Relaxed structures from a DFT study of the etch step *RuOCl + *Cl → RuOCl2(g) (the Ru is an adatom, and takes Cl from the terrace) on Ru(0001) with 6.0 Cl per nm² on its terrace

They can include metastable forms and reference structures, such as a clean host or a free molecule. Learned potentials proposed many of the starting structures, and made any amorphous part.

A slab (Cl7ORu65), relaxed in r2SCAN+rVV10 with the first 32 atoms held:
73
Lattice="10.788 0 0 -5.394 9.3427 0 0 0 22.5" pbc="T T F"
Ru 0 1.557 6
Ru 2.697 1.557 6
Ru 5.394 1.557 6
Ru 8.091 1.557 6
Ru -1.348 3.893 6
Ru 1.349 3.893 6
Ru 4.046 3.893 6
Ru 6.743 3.893 6
Ru -2.697 6.229 6
Ru 0 6.229 6
Ru 2.697 6.229 6
Ru 5.394 6.229 6
Ru -4.045 8.564 6
Ru -1.348 8.564 6
Ru 1.349 8.564 6
Ru 4.046 8.564 6
Ru 1.349 0.779 8.126
Ru 4.045 0.779 8.126
Ru 6.743 0.779 8.126
Ru 9.44 0.779 8.126
Ru 0 3.114 8.126
Ru 2.697 3.114 8.126
Ru 5.394 3.114 8.126
Ru 8.091 3.114 8.126
Ru -1.348 5.45 8.126
Ru 1.349 5.45 8.126
Ru 4.046 5.45 8.126
Ru 6.743 5.45 8.126
Ru -2.697 7.786 8.126
Ru 0 7.786 8.126
Ru 2.697 7.786 8.126
Ru 5.394 7.786 8.126
Ru 8.083 1.544 10.248
Ru 0.005 1.558 10.247
Ru 5.387 1.561 10.244
Ru -1.353 3.894 10.239
Ru -2.713 6.218 10.247
Ru 0.004 6.225 10.241
Ru 5.401 6.226 10.216
Ru -4.047 8.564 10.237
Ru -1.354 8.571 10.227
Ru 2.69 1.573 10.264
Ru 1.356 3.901 10.287
Ru 4.037 3.894 10.256
Ru 6.727 3.901 10.251
Ru 2.702 6.223 10.303
Ru 4.028 8.549 10.266
Ru 1.366 8.552 10.262
Ru 1.328 0.742 12.289
Ru 4.028 0.748 12.277
Ru 6.721 0.794 12.292
Ru 9.416 0.792 12.278
Ru -0.036 3.087 12.283
Ru 5.406 3.081 12.311
Ru 8.102 3.111 12.265
Ru 4.203 5.39 12.33
Ru 6.725 5.447 12.323
Ru -1.338 5.459 12.268
Ru -2.672 7.787 12.265
Ru -0.036 7.816 12.269
Ru 5.425 7.815 12.283
Ru 2.695 3.113 12.364
Ru 1.184 5.403 12.4
Ru 2.696 7.846 12.415
Ru 2.884 5.746 14.134
Cl -1.354 2.345 14.229
Cl -1.374 8.581 14.235
Cl 6.098 1.948 14.334
O 2.798 7.585 14.323
Cl -4.814 8.985 14.326
Cl -0.207 5.436 14.413
Cl 6.741 5.461 14.63
Cl 2.795 3.465 14.781

A slab (Cl7ORu65), relaxed in r2SCAN+rVV10 with the first 32 atoms held:
73
Lattice="10.788 0 0 -5.394 9.3427 0 0 0 22.5" pbc="T T F"
Ru 0 1.557 6
Ru 2.697 1.557 6
Ru 5.394 1.557 6
Ru 8.091 1.557 6
Ru -1.348 3.893 6
Ru 1.349 3.893 6
Ru 4.046 3.893 6
Ru 6.743 3.893 6
Ru -2.697 6.229 6
Ru 0 6.229 6
Ru 2.697 6.229 6
Ru 5.394 6.229 6
Ru -4.045 8.564 6
Ru -1.348 8.564 6
Ru 1.349 8.564 6
Ru 4.046 8.564 6
Ru 1.349 0.779 8.126
Ru 4.045 0.779 8.126
Ru 6.743 0.779 8.126
Ru 9.44 0.779 8.126
Ru 0 3.114 8.126
Ru 2.697 3.114 8.126
Ru 5.394 3.114 8.126
Ru 8.091 3.114 8.126
Ru -1.348 5.45 8.126
Ru 1.349 5.45 8.126
Ru 4.046 5.45 8.126
Ru 6.743 5.45 8.126
Ru -2.697 7.786 8.126
Ru 0 7.786 8.126
Ru 2.697 7.786 8.126
Ru 5.394 7.786 8.126
Ru -0.003 1.545 10.246
Ru 2.693 1.559 10.24
Ru 5.387 1.561 10.25
Ru 5.398 6.229 10.223
Ru -4.044 8.572 10.237
Ru -1.345 8.562 10.247
Ru 1.356 8.552 10.245
Ru 8.096 1.554 10.251
Ru -1.36 3.892 10.253
Ru 1.356 3.916 10.291
Ru 4.035 3.894 10.257
Ru 6.734 3.89 10.256
Ru -2.702 6.224 10.251
Ru 0.001 6.214 10.251
Ru 2.692 6.223 10.287
Ru 4.03 8.557 10.254
Ru 6.723 0.749 12.276
Ru 1.376 0.789 12.275
Ru 4.043 0.775 12.296
Ru 9.442 0.788 12.285
Ru -0.035 3.082 12.276
Ru 2.696 3.074 12.328
Ru 5.395 3.124 12.298
Ru 8.07 3.103 12.322
Ru 4.111 5.407 12.329
Ru 6.71 5.431 12.31
Ru -1.337 5.462 12.285
Ru -2.729 7.773 12.276
Ru 0.004 7.807 12.282
Ru 5.437 7.803 12.274
Ru 2.716 7.852 12.349
Ru 1.226 5.412 12.465
Ru 2.929 5.89 14.234
Cl 0.137 9.301 14.247
Cl 2.374 1.659 14.296
Cl -1.167 2.117 14.276
Cl 6.555 3.809 14.29
Cl -4.02 7.39 14.299
O 2.892 7.708 14.278
Cl -0.276 5.497 14.422
Cl 3.221 4.507 15.937

A slab (Cl7ORu65), relaxed in r2SCAN+rVV10 with the first 32 atoms held:
73
Lattice="10.788 0 0 -5.394 9.3427 0 0 0 22.5" pbc="T T F"
Ru 0 1.557 6
Ru 2.697 1.557 6
Ru 5.394 1.557 6
Ru 8.091 1.557 6
Ru -1.348 3.893 6
Ru 1.349 3.893 6
Ru 4.046 3.893 6
Ru 6.743 3.893 6
Ru -2.697 6.229 6
Ru 0 6.229 6
Ru 2.697 6.229 6
Ru 5.394 6.229 6
Ru -4.045 8.564 6
Ru -1.348 8.564 6
Ru 1.349 8.564 6
Ru 4.046 8.564 6
Ru 1.349 0.779 8.126
Ru 4.045 0.779 8.126
Ru 6.743 0.779 8.126
Ru 9.44 0.779 8.126
Ru 0 3.114 8.126
Ru 2.697 3.114 8.126
Ru 5.394 3.114 8.126
Ru 8.091 3.114 8.126
Ru -1.348 5.45 8.126
Ru 1.349 5.45 8.126
Ru 4.046 5.45 8.126
Ru 6.743 5.45 8.126
Ru -2.697 7.786 8.126
Ru 0 7.786 8.126
Ru 2.697 7.786 8.126
Ru 5.394 7.786 8.126
Ru 0.016 1.571 10.249
Ru 5.397 1.555 10.235
Ru -1.35 3.89 10.249
Ru -0.003 6.224 10.243
Ru 2.68 6.228 10.215
Ru -4.05 8.575 10.236
Ru -1.354 8.565 10.239
Ru 1.359 8.567 10.246
Ru 2.696 1.572 10.259
Ru 8.082 1.565 10.254
Ru 1.358 3.891 10.26
Ru 4.049 3.902 10.286
Ru 6.732 3.888 10.288
Ru -2.707 6.224 10.257
Ru 5.391 6.23 10.262
Ru 4.049 8.549 10.251
Ru 1.351 0.769 12.297
Ru 4.056 0.769 12.274
Ru 6.743 0.775 12.317
Ru 9.431 0.766 12.254
Ru -0.014 3.119 12.301
Ru 8.128 3.123 12.321
Ru -1.349 5.467 12.287
Ru 1.355 5.476 12.307
Ru 4.023 5.642 12.321
Ru -2.682 7.795 12.274
Ru -0.022 7.774 12.26
Ru 2.737 7.779 12.305
Ru 5.432 7.812 12.317
Ru 5.532 3.003 12.393
Ru 2.634 3.082 12.398
Ru 6.725 5.44 12.353
Ru 4.366 4.271 14.106
Cl -1.348 7.1 14.226
Cl 5.224 1.322 14.319
O 2.875 3.184 14.288
Cl -1.314 3.313 14.336
Cl -4.497 8.909 14.333
Cl 2.874 9.238 14.259
Cl 1.644 5.839 14.596
Cl 6.359 5.322 14.805

A slab (Cl7ORu65, net moment 1 μB), relaxed in r2SCAN+rVV10 with the first 32 atoms held:
73
Lattice="10.788 0 0 -5.394 9.3427 0 0 0 22.5" pbc="T T F"
Ru 0 1.557 6
Ru 2.697 1.557 6
Ru 5.394 1.557 6
Ru 8.091 1.557 6
Ru -1.348 3.893 6
Ru 1.349 3.893 6
Ru 4.046 3.893 6
Ru 6.743 3.893 6
Ru -2.697 6.229 6
Ru 0 6.229 6
Ru 2.697 6.229 6
Ru 5.394 6.229 6
Ru -4.045 8.564 6
Ru -1.348 8.564 6
Ru 1.349 8.564 6
Ru 4.046 8.564 6
Ru 1.349 0.779 8.126
Ru 4.045 0.779 8.126
Ru 6.743 0.779 8.126
Ru 9.44 0.779 8.126
Ru 0 3.114 8.126
Ru 2.697 3.114 8.126
Ru 5.394 3.114 8.126
Ru 8.091 3.114 8.126
Ru -1.348 5.45 8.126
Ru 1.349 5.45 8.126
Ru 4.046 5.45 8.126
Ru 6.743 5.45 8.126
Ru -2.697 7.786 8.126
Ru 0 7.786 8.126
Ru 2.697 7.786 8.126
Ru 5.394 7.786 8.126
Ru -0.003 1.545 10.247
Ru 2.692 1.56 10.241
Ru 5.397 6.23 10.226
Ru -4.045 8.572 10.239
Ru -1.347 8.563 10.247
Ru 1.356 8.551 10.248
Ru 5.386 1.561 10.25
Ru 8.095 1.556 10.251
Ru -1.361 3.892 10.253
Ru 1.354 3.915 10.286
Ru 4.035 3.89 10.25
Ru 6.735 3.89 10.255
Ru -2.703 6.226 10.252
Ru 0.002 6.215 10.252
Ru 2.691 6.222 10.281
Ru 4.029 8.556 10.255
Ru 1.375 0.791 12.277
Ru 4.043 0.776 12.296
Ru 6.721 0.754 12.276
Ru 9.443 0.79 12.284
Ru -0.033 3.085 12.274
Ru 2.695 3.081 12.324
Ru 5.392 3.129 12.294
Ru 8.069 3.104 12.325
Ru 4.094 5.413 12.313
Ru 6.714 5.432 12.306
Ru -1.335 5.462 12.285
Ru -2.729 7.774 12.279
Ru 0 7.81 12.284
Ru 2.714 7.849 12.348
Ru 5.436 7.801 12.278
Ru 1.244 5.421 12.45
Cl 0.123 9.304 14.245
Cl 2.364 1.684 14.298
Cl -1.18 2.115 14.276
Cl 6.548 3.818 14.287
Ru 2.946 5.963 14.28
Cl -4.016 7.406 14.304
O 2.895 7.768 14.301
Cl -0.247 5.468 14.41
Cl 3.229 4.548 15.96

A slab (Cl5Ru64), relaxed in r2SCAN+rVV10 with the first 32 atoms held:
69
Lattice="10.788 0 0 -5.394 9.3427 0 0 0 22.5" pbc="T T F"
Ru 0 1.557 6
Ru 2.697 1.557 6
Ru 5.394 1.557 6
Ru 8.091 1.557 6
Ru -1.348 3.893 6
Ru 1.349 3.893 6
Ru 4.046 3.893 6
Ru 6.743 3.893 6
Ru -2.697 6.229 6
Ru 0 6.229 6
Ru 2.697 6.229 6
Ru 5.394 6.229 6
Ru -4.045 8.564 6
Ru -1.348 8.564 6
Ru 1.349 8.564 6
Ru 4.046 8.564 6
Ru 1.349 0.779 8.126
Ru 4.045 0.779 8.126
Ru 6.743 0.779 8.126
Ru 9.44 0.779 8.126
Ru 0 3.114 8.126
Ru 2.697 3.114 8.126
Ru 5.394 3.114 8.126
Ru 8.091 3.114 8.126
Ru -1.348 5.45 8.126
Ru 1.349 5.45 8.126
Ru 4.046 5.45 8.126
Ru 6.743 5.45 8.126
Ru -2.697 7.786 8.126
Ru 0 7.786 8.126
Ru 2.697 7.786 8.126
Ru 5.394 7.786 8.126
Ru 5.392 1.561 10.25
Ru 8.086 1.558 10.25
Ru -1.359 3.901 10.247
Ru 0 6.221 10.249
Ru -4.048 8.567 10.231
Ru 0.006 1.553 10.252
Ru 2.689 1.571 10.257
Ru 1.363 3.897 10.261
Ru 4.036 3.888 10.254
Ru 6.739 3.893 10.253
Ru -2.695 6.225 10.266
Ru 2.688 6.232 10.267
Ru 5.388 6.238 10.254
Ru -1.351 8.564 10.258
Ru 1.353 8.564 10.26
Ru 4.034 8.555 10.261
Ru 1.364 0.766 12.307
Ru 4.063 0.805 12.295
Ru 6.72 0.765 12.299
Ru 9.415 0.789 12.293
Ru -0.005 3.09 12.287
Ru 2.685 3.106 12.294
Ru 5.377 3.143 12.298
Ru 8.115 3.103 12.295
Ru 1.34 5.449 12.321
Ru 4.046 5.448 12.306
Ru 6.725 5.433 12.291
Ru -1.336 5.456 12.303
Ru -2.735 7.798 12.294
Ru 0.011 7.773 12.315
Ru 2.715 7.786 12.293
Ru 5.394 7.809 12.308
Cl 9.423 2.329 14.236
Cl 5.407 4.667 14.241
Cl -4.045 8.564 14.249
Cl 5.399 0.271 14.284
Cl -0.024 5.961 14.295

A slab (Cl7ORu65), relaxed in r2SCAN+rVV10 with the first 32 atoms held:
73
Lattice="10.788 0 0 -5.394 9.3427 0 0 0 22.5" pbc="T T F"
Ru 0 1.557 6
Ru 2.697 1.557 6
Ru 5.394 1.557 6
Ru 8.091 1.557 6
Ru -1.348 3.893 6
Ru 1.349 3.893 6
Ru 4.046 3.893 6
Ru 6.743 3.893 6
Ru -2.697 6.229 6
Ru 0 6.229 6
Ru 2.697 6.229 6
Ru 5.394 6.229 6
Ru -4.045 8.564 6
Ru -1.348 8.564 6
Ru 1.349 8.564 6
Ru 4.046 8.564 6
Ru 1.349 0.779 8.126
Ru 4.045 0.779 8.126
Ru 6.743 0.779 8.126
Ru 9.44 0.779 8.126
Ru 0 3.114 8.126
Ru 2.697 3.114 8.126
Ru 5.394 3.114 8.126
Ru 8.091 3.114 8.126
Ru -1.348 5.45 8.126
Ru 1.349 5.45 8.126
Ru 4.046 5.45 8.126
Ru 6.743 5.45 8.126
Ru -2.697 7.786 8.126
Ru 0 7.786 8.126
Ru 2.697 7.786 8.126
Ru 5.394 7.786 8.126
Ru 0.008 1.558 10.242
Ru -1.345 3.891 10.244
Ru 1.359 3.875 10.235
Ru 6.738 3.901 10.243
Ru -2.699 6.226 10.235
Ru -0.003 6.238 10.244
Ru -4.047 8.568 10.242
Ru -1.352 8.566 10.249
Ru 5.39 1.548 10.254
Ru 8.083 1.548 10.252
Ru 2.694 1.552 10.259
Ru 4.036 3.903 10.28
Ru 2.692 6.232 10.28
Ru 5.381 6.231 10.252
Ru 4.048 8.549 10.255
Ru 1.368 8.555 10.268
Ru 1.347 0.736 12.302
Ru 4.059 0.794 12.301
Ru 6.711 0.799 12.292
Ru 9.414 0.791 12.279
Ru -0.034 3.109 12.293
Ru 2.683 3.109 12.329
Ru 5.41 3.103 12.308
Ru 8.113 3.114 12.273
Ru 1.224 5.353 12.315
Ru 6.716 5.449 12.27
Ru -1.365 5.46 12.291
Ru -2.671 7.764 12.27
Ru 5.414 7.825 12.307
Ru 4.115 5.442 12.387
Ru 0.023 7.765 12.406
Ru 2.73 7.806 12.388
O 1.535 7.82 13.912
Cl -1.408 2.454 14.241
Ru 2.217 5.995 14.224
Cl 5.372 1.362 14.274
Cl 5.591 4.966 14.309
Cl -1.518 6.917 14.258
Cl -4.756 8.973 14.348
Cl 2.558 3.56 14.656
Cl 1.469 6.072 16.358

A slab (Cl7ORu65), relaxed in r2SCAN+rVV10 with the first 32 atoms held:
73
Lattice="10.788 0 0 -5.394 9.3427 0 0 0 22.5" pbc="T T F"
Ru 0 1.557 6
Ru 2.697 1.557 6
Ru 5.394 1.557 6
Ru 8.091 1.557 6
Ru -1.348 3.893 6
Ru 1.349 3.893 6
Ru 4.046 3.893 6
Ru 6.743 3.893 6
Ru -2.697 6.229 6
Ru 0 6.229 6
Ru 2.697 6.229 6
Ru 5.394 6.229 6
Ru -4.045 8.564 6
Ru -1.348 8.564 6
Ru 1.349 8.564 6
Ru 4.046 8.564 6
Ru 1.349 0.779 8.126
Ru 4.045 0.779 8.126
Ru 6.743 0.779 8.126
Ru 9.44 0.779 8.126
Ru 0 3.114 8.126
Ru 2.697 3.114 8.126
Ru 5.394 3.114 8.126
Ru 8.091 3.114 8.126
Ru -1.348 5.45 8.126
Ru 1.349 5.45 8.126
Ru 4.046 5.45 8.126
Ru 6.743 5.45 8.126
Ru -2.697 7.786 8.126
Ru 0 7.786 8.126
Ru 2.697 7.786 8.126
Ru 5.394 7.786 8.126
Ru 8.09 1.566 10.241
Ru -1.358 3.899 10.237
Ru 1.358 3.904 10.241
Ru 6.756 3.916 10.233
Ru -0.005 6.234 10.241
Ru -4.033 8.572 10.249
Ru 1.345 8.567 10.242
Ru 4.038 8.569 10.244
Ru 5.382 1.545 10.252
Ru 0.009 1.557 10.255
Ru 2.693 1.58 10.265
Ru 4.047 3.898 10.275
Ru -2.692 6.24 10.261
Ru 2.704 6.225 10.255
Ru 5.383 6.216 10.279
Ru -1.353 8.563 10.252
Ru 1.341 0.756 12.294
Ru 6.769 0.771 12.309
Ru 9.415 0.806 12.283
Ru 0.018 3.142 12.275
Ru 5.515 3.069 12.3
Ru 8.097 3.089 12.294
Ru -1.321 5.448 12.287
Ru 1.321 5.439 12.288
Ru 6.745 5.453 12.326
Ru -2.729 7.798 12.31
Ru -0.015 7.823 12.274
Ru 2.708 7.763 12.277
Ru 5.404 7.817 12.283
Ru 4.037 0.796 12.424
Ru 2.668 3.129 12.376
Ru 4.015 5.531 12.405
O 3.238 2.1 13.913
Ru 4.494 3.591 14.227
Cl -0.013 4.69 14.235
Cl 8.457 1.739 14.308
Cl -4.005 8.616 14.255
Cl -0.025 9.104 14.283
Cl 3.431 6.886 14.368
Cl 6.392 5.136 14.655
Cl 4.888 2.83 16.321

A slab (Cl7ORu65, net moment 1.3 μB), relaxed in r2SCAN+rVV10 with the first 32 atoms held:
73
Lattice="10.788 0 0 -5.394 9.3427 0 0 0 22.5" pbc="T T F"
Ru 0 1.557 6
Ru 2.697 1.557 6
Ru 5.394 1.557 6
Ru 8.091 1.557 6
Ru -1.348 3.893 6
Ru 1.349 3.893 6
Ru 4.046 3.893 6
Ru 6.743 3.893 6
Ru -2.697 6.229 6
Ru 0 6.229 6
Ru 2.697 6.229 6
Ru 5.394 6.229 6
Ru -4.045 8.564 6
Ru -1.348 8.564 6
Ru 1.349 8.564 6
Ru 4.046 8.564 6
Ru 1.349 0.779 8.126
Ru 4.045 0.779 8.126
Ru 6.743 0.779 8.126
Ru 9.44 0.779 8.126
Ru 0 3.114 8.126
Ru 2.697 3.114 8.126
Ru 5.394 3.114 8.126
Ru 8.091 3.114 8.126
Ru -1.348 5.45 8.126
Ru 1.349 5.45 8.126
Ru 4.046 5.45 8.126
Ru 6.743 5.45 8.126
Ru -2.697 7.786 8.126
Ru 0 7.786 8.126
Ru 2.697 7.786 8.126
Ru 5.394 7.786 8.126
Ru 2.69 1.542 10.244
Ru 0.002 1.562 10.249
Ru 5.393 1.562 10.237
Ru 8.088 1.562 10.24
Ru 4.051 3.901 10.229
Ru 6.738 3.898 10.246
Ru 5.392 6.238 10.249
Ru -1.351 8.562 10.246
Ru -1.344 3.895 10.254
Ru 1.338 3.917 10.269
Ru -2.708 6.238 10.251
Ru 0.015 6.233 10.263
Ru 2.701 6.233 10.28
Ru -4.044 8.565 10.261
Ru 1.346 8.559 10.251
Ru 4.045 8.563 10.267
Ru 1.316 0.797 12.297
Ru 4.06 0.808 12.278
Ru 6.751 0.777 12.269
Ru 9.416 0.797 12.288
Ru 0.011 3.079 12.307
Ru 2.713 3.099 12.259
Ru 5.366 3.116 12.289
Ru 8.079 3.138 12.282
Ru -1.357 5.43 12.284
Ru 4.129 5.405 12.328
Ru 6.739 5.42 12.3
Ru -2.663 7.81 12.302
Ru -0.05 7.8 12.306
Ru 5.404 7.773 12.325
Ru 1.311 5.438 12.372
Ru 2.684 7.875 12.368
Cl 4.156 2.303 14.24
Cl 8.021 4.56 14.241
Cl 7.954 0.166 14.259
Cl 0.595 1.897 14.338
O 1.415 5.307 14.284
Ru 3.087 6.11 14.319
Cl -1.339 7.749 14.347
Cl 5.192 7.432 14.654
Cl 3.499 5.397 16.439
